Relaxed structures: P4/nmm PbClF(001) on Fm-3m BaSe(100)

5 cells of PbClF(001) on 4 of BaSe(100), with [2-10] along [011]; the film is strained by +2.3% and +2.3% in the plane and −2.8% along its normal. The learned potential PET-MAD placed the film on the substrate, for up to three pairs of terminations. DFT then relaxed up to 6 Å on each side of the interface, with the rest of the substrate held and the rest of the film rigid, and the same atoms of each slab alone.

The interface (24 Ba, 30 Cl, 30 F, 30 Pb and 24 Se atoms), relaxed in r2SCAN+rVV10:
138
Lattice="9.3468 0 0 0 9.3468 0 0 0 51.84" pbc="T T F"
Se 0.002 0.005 6.547
Se 4.675 0.005 6.547
Se 0.002 4.679 6.547
Se 4.675 4.679 6.547
Ba 2.339 2.341 6.569
Ba 7.012 2.341 6.569
Ba 2.339 7.014 6.569
Ba 7.012 7.014 6.569
Ba 0.003 0.005 9.799
Ba 4.677 0.005 9.799
Se 2.338 2.343 9.805
Se 7.012 2.343 9.805
Ba 0.003 4.679 9.799
Ba 4.677 4.679 9.799
Se 2.338 7.017 9.805
Se 7.012 7.017 9.805
Se 0 0 13.12
Se 4.673 0 13.12
Ba 2.337 2.337 13.12
Ba 7.01 2.337 13.12
Se 0 4.673 13.12
Se 4.673 4.673 13.12
Ba 2.337 7.01 13.12
Ba 7.01 7.01 13.12
Ba 0 0 16.424
Ba 4.673 0 16.424
Se 2.337 2.337 16.424
Se 7.01 2.337 16.424
Ba 0 4.673 16.424
Ba 4.673 4.673 16.424
Se 2.337 7.01 16.424
Se 7.01 7.01 16.424
Ba 2.336 2.337 19.738
Ba 7.01 2.337 19.688
Ba 2.336 7.011 19.727
Ba 7.01 7.01 19.738
Se 0.021 4.691 19.754
Se 4.655 4.696 19.755
Se 0.017 9.325 19.753
Se 4.651 9.329 19.754
Se 7.009 2.337 22.867
Ba 9.272 0.025 23.042
Ba 4.697 0.075 23.044
Se 2.335 2.338 22.951
Ba 9.322 4.6 23.044
Ba 4.747 4.651 23.046
Se 7.011 7.01 22.951
Se 2.336 7.013 23.343
Cl 3.508 0.387 26.096
Cl 1.165 4.311 26.097
Cl 5.047 5.855 26.096
Cl 8.971 8.197 26.096
Pb 2.336 7.022 26.162
Cl 7.009 2.359 26.451
Pb 0.425 1.398 27.429
Pb 4.246 3.311 27.432
Pb 7.965 5.119 27.431
Pb 6.052 8.94 27.432
F 2.335 2.354 28.714
F 7.008 7.029 28.716
F 7.97 0.481 28.776
F 5.134 1.396 28.776
F 8.884 3.314 28.776
F 6.049 4.231 28.777
F 3.323 5.043 28.765
F 0.35 6.04 28.768
F 4.322 8.017 28.766
F 1.348 9.013 28.765
Pb 3.226 0.419 30.156
Pb 1.446 4.291 30.156
Pb 5.072 6.139 30.157
Pb 8.946 7.919 30.156
Pb 7.01 2.355 30.307
Cl 0.466 1.421 31.207
Cl 4.205 3.29 31.207
Cl 7.944 5.16 31.207
Cl 2.336 7.029 31.207
Cl 6.074 8.898 31.207
Cl 3.272 0.486 33.313
Cl 7.011 2.356 33.313
Cl 1.403 4.225 33.313
Cl 5.142 6.094 33.313
Cl 8.881 7.964 33.313
Pb 0.466 1.421 34.321
Pb 4.205 3.29 34.321
Pb 7.944 5.16 34.321
Pb 2.336 7.029 34.321
Pb 6.074 8.898 34.321
F 7.944 0.486 35.756
F 5.137 1.42 35.756
F 2.336 2.355 35.756
F 8.876 3.289 35.756
F 6.074 4.224 35.756
F 3.268 5.158 35.756
F 0.466 6.094 35.756
F 7.007 7.028 35.756
F 4.205 7.963 35.756
F 1.399 8.897 35.756
Pb 3.27 0.49 37.19
Pb 7.009 2.359 37.19
Pb 1.401 4.229 37.19
Pb 5.139 6.098 37.19
Pb 8.878 7.967 37.19
Cl 0.466 1.421 38.201
Cl 4.205 3.29 38.201
Cl 7.944 5.16 38.201
Cl 2.336 7.029 38.201
Cl 6.074 8.898 38.201
Cl 3.272 0.486 40.308
Cl 7.011 2.356 40.308
Cl 1.403 4.225 40.308
Cl 5.142 6.094 40.308
Cl 8.881 7.964 40.308
Pb 0.466 1.422 41.334
Pb 4.204 3.292 41.334
Pb 7.943 5.161 41.334
Pb 2.335 7.03 41.334
Pb 6.074 8.9 41.334
F 7.947 0.487 42.764
F 5.146 1.421 42.775
F 2.339 2.356 42.764
F 8.885 3.291 42.775
F 6.077 4.226 42.764
F 3.277 5.16 42.775
F 0.469 6.095 42.764
F 7.015 7.03 42.775
F 4.208 7.964 42.764
F 1.407 8.899 42.775
Pb 3.252 0.497 44.215
Pb 6.99 2.366 44.215
Pb 1.382 4.236 44.215
Pb 5.121 6.105 44.215
Pb 8.86 7.975 44.215
Cl 0.47 1.427 45.25
Cl 4.209 3.296 45.25
Cl 7.948 5.165 45.25
Cl 2.34 7.035 45.25
Cl 6.078 8.904 45.25

The strained slab of P4/nmm PbClF(001) alone (30 Cl, 30 F and 30 Pb atoms), relaxed in r2SCAN+rVV10:
90
Lattice="9.3468 0 0 0 9.3468 0 0 0 33.6" pbc="T T F"
Cl 3.318 0.472 7.341
Cl 7.053 2.336 7.346
Cl 1.442 4.203 7.34
Cl 5.191 6.078 7.34
Cl 8.916 7.934 7.341
Pb 0.36 1.457 8.373
Pb 4.099 3.336 8.373
Pb 7.841 5.196 8.385
Pb 2.233 7.073 8.369
Pb 5.973 8.942 8.382
F 7.943 0.505 9.819
F 5.133 1.419 9.81
F 2.334 2.367 9.813
F 8.877 3.276 9.818
F 6.073 4.239 9.817
F 3.258 5.152 9.813
F 0.474 6.117 9.816
F 6.999 7.011 9.813
F 4.209 7.973 9.808
F 1.388 8.886 9.81
Pb 3.245 0.494 11.242
Pb 6.981 2.37 11.248
Pb 1.373 4.24 11.248
Pb 5.111 6.108 11.246
Pb 8.846 7.978 11.245
Cl 0.467 1.423 12.262
Cl 4.205 3.292 12.262
Cl 7.944 5.162 12.262
Cl 2.336 7.031 12.262
Cl 6.075 8.901 12.262
Cl 3.273 0.489 14.369
Cl 7.011 2.358 14.369
Cl 1.403 4.227 14.369
Cl 5.142 6.097 14.369
Cl 8.881 7.966 14.369
Pb 0.467 1.423 15.376
Pb 4.205 3.293 15.376
Pb 7.944 5.162 15.376
Pb 2.336 7.031 15.376
Pb 6.075 8.901 15.376
F 7.944 0.488 16.811
F 5.138 1.422 16.812
F 2.336 2.357 16.811
F 8.876 3.291 16.812
F 6.075 4.227 16.811
F 3.268 5.161 16.812
F 0.467 6.096 16.811
F 7.007 7.03 16.812
F 4.205 7.966 16.811
F 1.399 8.899 16.812
Pb 3.27 0.492 18.245
Pb 7.009 2.362 18.245
Pb 1.401 4.231 18.245
Pb 5.14 6.101 18.245
Pb 8.879 7.97 18.245
Cl 0.467 1.423 19.257
Cl 4.205 3.292 19.257
Cl 7.944 5.162 19.257
Cl 2.336 7.031 19.257
Cl 6.075 8.901 19.257
Cl 3.273 0.489 21.363
Cl 7.011 2.358 21.363
Cl 1.403 4.227 21.363
Cl 5.142 6.097 21.363
Cl 8.881 7.966 21.363
Pb 0.466 1.425 22.39
Pb 4.205 3.294 22.39
Pb 7.943 5.163 22.39
Pb 2.335 7.033 22.39
Pb 6.074 8.902 22.39
F 7.947 0.489 23.819
F 5.146 1.424 23.83
F 2.339 2.359 23.819
F 8.885 3.293 23.83
F 6.078 4.228 23.819
F 3.277 5.163 23.83
F 0.47 6.097 23.819
F 7.016 7.032 23.83
F 4.208 7.967 23.819
F 1.408 8.901 23.83
Pb 3.252 0.5 25.27
Pb 6.991 2.369 25.27
Pb 1.383 4.238 25.27
Pb 5.121 6.108 25.27
Pb 8.86 7.977 25.27
Cl 0.47 1.429 26.305
Cl 4.209 3.298 26.305
Cl 7.948 5.168 26.305
Cl 2.34 7.037 26.305
Cl 6.079 8.906 26.305
